Relaxed surfaces of HoSb (Fm-3m)

Miller indices refer to the conventional cell with roughly a = 6.2 Å. A slab's termination, or an adsorbate's site, needn't be the most stable one. Unless it was free, the lattice is the bulk crystal's, which may come from another functional.

A (100) slab (5 Ho and 5 Sb atoms), relaxed in r2SCAN:
10
Lattice="4.3558 0 0 0 4.3558 0 0 0 27.66" pbc="T T F"
Sb 0 0 7.566
Ho 2.178 2.178 7.793
Ho 0 0 10.722
Sb 2.178 2.178 10.773
Sb 0 0 13.83
Ho 2.178 2.178 13.83
Ho 0 0 16.938
Sb 2.178 2.178 16.887
Ho 2.178 2.178 19.867
Sb 0 0 20.094
